Relaxed surfaces of SrSi4O9 (P-6c2)

Miller indices refer to the conventional cell with roughly a = 6.4 Å, c = 9.2 Å. A slab's termination, or an adsorbate's site, needn't be the most stable one. Unless it was free, the lattice is the bulk crystal's, which may come from another functional.

A (10-12) slab (54 O, 24 Si and 6 Sr atoms), relaxed in r2SCAN with the first 30 atoms held:
84
Lattice="6.3959 0 0 0 14.5341 0 0 0 27.4616" pbc="T T F"
O 3.874 1.289 12.174
O 5.719 8.556 12.174
O 6.006 2.884 12.595
O 3.991 4.981 12.59
O 3.588 10.151 12.595
O 5.603 12.248 12.59
Si 1.23 2.676 12.772
Si 1.968 9.943 12.772
Sr 0 6.09 12.958
Sr 3.198 13.357 12.958
Si 4.732 2.103 13.258
O 1.729 4.088 13.349
Si 4.862 9.37 13.258
O 1.469 11.355 13.349
O 1.48 1.445 13.817
O 1.718 8.712 13.817
O 2.405 6.274 14.113
O 0.793 13.541 14.113
O 3.874 3.041 14.238
Si 3.198 4.683 14.153
O 5.719 10.308 14.238
Si 0 11.95 14.153
O 5.306 0.93 14.255
O 4.288 8.197 14.255
Si 0.434 0.48 14.637
Si 2.764 7.747 14.637
O 4.667 5.381 14.871
O 4.927 12.648 14.871
O 2.522 4.334 15.76
O 0.676 11.601 15.76
O 4.955 6.56 7.806
O 4.639 13.827 7.806
Sr 5.476 4.36 8.376
Sr 4.117 11.627 8.376
O 1.105 5.334 8.65
O 2.093 12.601 8.65
O 0.413 0.166 9.092
Si 4.399 7.222 9.11
O 2.785 7.433 9.092
Si 5.195 14.489 9.11
O 4.646 1.43 9.627
Si 1.567 6.494 9.6
O 4.948 8.697 9.627
Si 1.631 13.761 9.6
O 2.675 0.276 10.244
O 0.523 7.543 10.244
O 4.583 5.955 10.295
O 5.011 13.222 10.295
O 3.697 3.49 10.383
O 5.897 10.757 10.383
Si 3.305 1.781 10.634
Si 6.289 9.048 10.634
O 2.052 5.691 11.014
O 1.146 12.958 11.014
Si 3.507 4.972 11.056
Si 6.087 12.239 11.056
O 1.797 2.316 11.329
O 1.401 9.583 11.329
O 0.773 0.728 16.2
O 2.425 7.995 16.2
O 0.39 5.709 16.309
O 2.808 12.977 16.309
Sr 3.224 2.101 16.442
Si 5.213 5.326 16.378
Sr 6.369 9.368 16.442
Si 4.381 12.593 16.378
Si 1.658 4.961 16.98
Si 1.54 12.228 16.98
O 5.097 3.839 17.092
O 4.67 6.716 17.111
O 4.497 11.106 17.092
O 4.924 13.983 17.111
Si 6.339 0.135 17.512
Si 3.255 7.402 17.512
O 1.236 3.594 17.772
O 1.962 10.861 17.772
O 2.35 6.109 17.938
O 0.847 13.376 17.938
O 6.013 1.521 18.267
O 3.581 8.788 18.267
Si 6.101 3.22 18.419
Si 3.493 10.487 18.419
O 5.671 3.83 19.737
O 3.923 11.097 19.737

A (11-20) slab (72 O, 32 Si and 8 Sr atoms), relaxed in r2SCAN with the first 46 atoms held:
112
Lattice="9.4083 0 0 0 11.0781 0 0 0 29.2098" pbc="T T F"
O 7.056 10.312 11.916
O 0.999 0.608 12.213
O 3.706 0.608 12.213
O 0.999 3.152 12.33
O 3.706 3.152 12.33
O 7.056 7.748 12.616
Si 2.352 10.902 12.572
Si 0 1.846 13.006
Si 4.704 1.846 13.006
Sr 0 5.539 13.006
Sr 4.704 5.539 13.006
O 2.352 7.748 13.396
Si 7.056 10.902 13.44
O 5.703 3.152 13.682
O 8.41 3.152 13.682
O 5.703 0.608 13.799
O 8.41 0.608 13.799
O 2.352 10.312 14.096
Si 7.056 8.02 14.236
O 0.999 1.779 14.475
O 3.706 1.779 14.475
Si 7.056 3.233 14.54
O 7.056 9.636 14.486
O 2.352 4.097 14.724
O 5.703 7.318 14.735
O 8.41 7.318 14.735
Si 2.352 8.772 14.67
Si 2.352 2.481 14.974
O 7.056 4.773 15.114
O 0.999 6.147 15.411
O 3.706 6.147 15.411
O 0.999 8.691 15.527
O 3.706 8.691 15.527
O 7.056 2.209 15.814
Si 2.352 5.363 15.77
Sr 0 0 16.204
Sr 4.704 0 16.204
Si 0 7.385 16.204
Si 4.704 7.385 16.204
O 2.352 2.209 16.594
Si 7.056 5.363 16.638
O 5.703 8.691 16.88
O 8.41 8.691 16.88
O 5.703 6.147 16.997
O 8.41 6.147 16.997
O 2.352 4.773 17.294
O 2.376 8.087 6.504
O 1.099 2.311 8.05
Si 2.274 7.701 7.96
O 3.533 1.072 8.168
Si 2.602 2.291 8.52
O 3.475 3.728 8.486
O 2.303 6.142 8.553
O 0.832 8.138 8.777
O 3.532 8.365 8.985
Si 3.234 5.074 9.283
Sr 0.153 0.697 9.388
O 7.097 0.929 9.486
O 4.69 5.938 9.579
Sr 4.778 0.102 9.729
O 8.608 6 9.746
O 7.258 3.528 9.843
Si 0.003 7.459 9.937
Si 4.474 7.52 9.955
O 2.37 2.111 10.237
Si 7.562 4.954 10.404
O 5.776 8.437 10.358
O 8.334 8.567 10.421
Si 7.077 2.001 10.662
O 2.532 4.72 10.753
O 0.99 7.232 11.26
Si 2.368 3.191 11.422
O 3.701 7.345 11.399
Si 7.04 8.777 11.354
O 5.71 1.862 11.505
O 8.428 1.857 11.527
O 2.307 9.608 11.512
O 7.116 5.306 11.842
Si 2.303 8.039 11.821
Si 7.106 2.5 17.389
O 2.292 10.845 17.368
O 7.102 4.069 17.698
O 0.98 7.396 17.683
O 3.698 7.401 17.705
O 5.707 1.806 17.811
Si 7.04 8.73 17.787
O 8.418 1.693 17.95
Si 2.368 3.238 17.855
Si 2.331 7.54 18.548
O 6.876 10.259 18.457
O 1.075 3.028 18.789
Si 1.846 10.493 18.806
O 3.632 2.898 18.852
O 7.038 7.65 18.972
Si 9.405 1.92 19.272
Si 4.934 1.981 19.255
O 2.15 9.067 19.367
O 0.8 0.461 19.464
Sr 4.63 5.641 19.481
O 4.718 0.399 19.631
O 2.311 6.468 19.724
Sr 9.256 6.236 19.822
Si 6.175 10.613 19.927
O 5.877 2.826 20.225
O 8.576 2.599 20.433
O 7.106 0.603 20.656
Si 6.806 7.83 20.69
O 5.933 9.267 20.724
O 5.875 6.611 21.042
Si 7.134 2.162 21.25
O 8.31 7.85 21.16
O 7.032 2.548 22.705

A (10-10) slab (36 O, 16 Si and 4 Sr atoms), relaxed in r2SCAN with the first 26 atoms held:
56
Lattice="6.3959 0 0 0 9.4083 0 0 0 25.3065" pbc="T T F"
O 1.09 2.352 10.693
O 5.306 7.056 10.693
Si 5.962 2.352 11.284
Si 0.434 7.056 11.284
Sr 3.198 0 11.46
Sr 3.198 4.704 11.46
O 5.603 0.999 12.067
O 5.603 3.706 12.067
O 0.793 5.703 12.067
O 0.793 8.41 12.067
O 1.469 0.999 13.239
O 1.469 3.706 13.239
O 4.927 5.703 13.239
O 4.927 8.41 13.239
Si 0 0 13.306
Si 0 4.704 13.306
O 3.588 2.352 13.669
O 2.808 7.056 13.669
Si 1.968 2.352 13.941
Si 4.428 7.056 13.941
O 5.719 0.999 14.612
O 5.719 3.706 14.612
O 0.676 5.703 14.612
O 0.676 8.41 14.612
Si 4.862 2.352 14.693
Si 1.534 7.056 14.693
O 4.343 1.04 7.505
O 4.343 3.664 7.505
O 2.053 5.744 7.505
O 2.053 8.368 7.505
O 0.28 2.352 8.04
O 6.116 7.056 8.04
Si 3.198 0 8.069
Si 3.198 4.704 8.069
Si 5.045 2.352 8.246
Si 1.351 7.056 8.246
O 2.353 0.987 9.064
Si 1.479 2.352 9.136
O 2.353 3.717 9.064
O 4.043 5.691 9.064
Si 4.917 7.056 9.136
O 4.043 8.421 9.064
O 4.915 2.352 9.898
O 1.481 7.056 9.898
O 1.652 2.352 15.482
O 4.744 7.056 15.482
O 4.179 2.352 16.216
O 2.217 7.056 16.216
Sr 0 0 16.931
Si 2.581 2.352 16.896
Sr 0 4.704 16.931
Si 3.815 7.056 16.896
O 2.108 1.012 17.603
O 2.108 3.692 17.603
O 4.288 5.716 17.603
O 4.288 8.396 17.603

A (10-11) slab (54 O, 24 Si and 6 Sr atoms), relaxed in r2SCAN with the first 50 atoms held:
84
Lattice="6.3959 0 0 3.198 10.9178 0 0 0 32.4701" pbc="T T F"
Si 4.732 4.44 12.026
Si 3.198 7.171 12.024
O 4.667 8.065 12.473
O 3.874 5.648 12.643
O 5.603 0.075 12.837
Sr 3.198 1.244 12.82
O 1.48 4.002 12.77
O 5.306 3.659 13.353
O 6.786 9.014 13.53
O 2.522 7.369 13.656
Si 5.166 8.876 13.765
O 4.667 10.398 13.847
O 0.793 1.796 13.85
Si 6.83 3.36 13.862
Si 6.396 0.307 14.411
Si 8.06 8.494 14.413
O 4.927 1.201 14.86
O 8.917 9.702 15.03
O 7.189 4.129 15.224
Sr 3.198 5.297 15.207
O 4.916 8.056 15.157
O 7.486 7.713 15.739
O 2.808 2.15 15.917
O 0.676 0.505 16.043
Si 4.428 2.012 16.152
O 4.927 3.534 16.233
O 5.603 5.85 16.237
Si 5.962 7.413 16.249
Si 1.534 1.63 16.8
Si 6.396 4.361 16.798
O 7.865 5.255 17.246
O 7.072 2.838 17.416
O 4.678 1.192 17.544
O 5.603 8.182 17.61
Sr 3.198 9.351 17.593
O 2.108 0.849 18.126
O 3.588 6.204 18.303
O 5.719 4.559 18.43
Si 1.968 6.065 18.538
Si 3.632 0.549 18.635
O 7.865 7.588 18.62
O 7.189 9.903 18.623
Si 4.862 5.684 19.186
Si 6.396 8.415 19.184
O 4.927 9.309 19.633
O 5.719 6.892 19.803
O 1.718 5.246 19.93
O 3.991 1.318 19.997
Sr 6.396 2.487 19.98
O 4.288 4.903 20.513
O 8.07 10.726 7.814
O 5.323 10.387 8.622
Si 5.061 0.895 8.918
O 4.112 2.292 8.861
Sr 7.09 9.003 8.947
O 6.598 1.393 9.109
Si 1.405 0.413 9.63
Si 3.07 2.817 9.983
O 1.922 3.977 9.979
O 4.77 0.02 10.399
O 2.343 1.483 10.488
O 4.141 10.483 10.928
O 6.045 4.927 11.137
O 2.044 6.223 11.176
O 3.966 3.254 11.271
Si 7.682 4.788 11.297
O 8.866 8.583 11.274
Si 9.054 10.216 11.457
O 9.177 10.244 20.745
O 7.038 8.658 20.803
Si 4.388 10.021 20.964
O 1.72 0.661 21.086
Si 2.813 5.428 21.226
O 3.188 7.057 21.263
Si 3.233 1.268 21.538
Si 7.957 9.624 21.685
O 3.28 2.69 22.089
O 4.603 9.11 22.259
O 7.162 10.908 22.256
O 1.9 5.119 22.457
Sr 6.485 6.682 22.51
Si 3.571 7.854 22.667
O 8.53 8.698 22.915
O 4.366 6.957 23.654
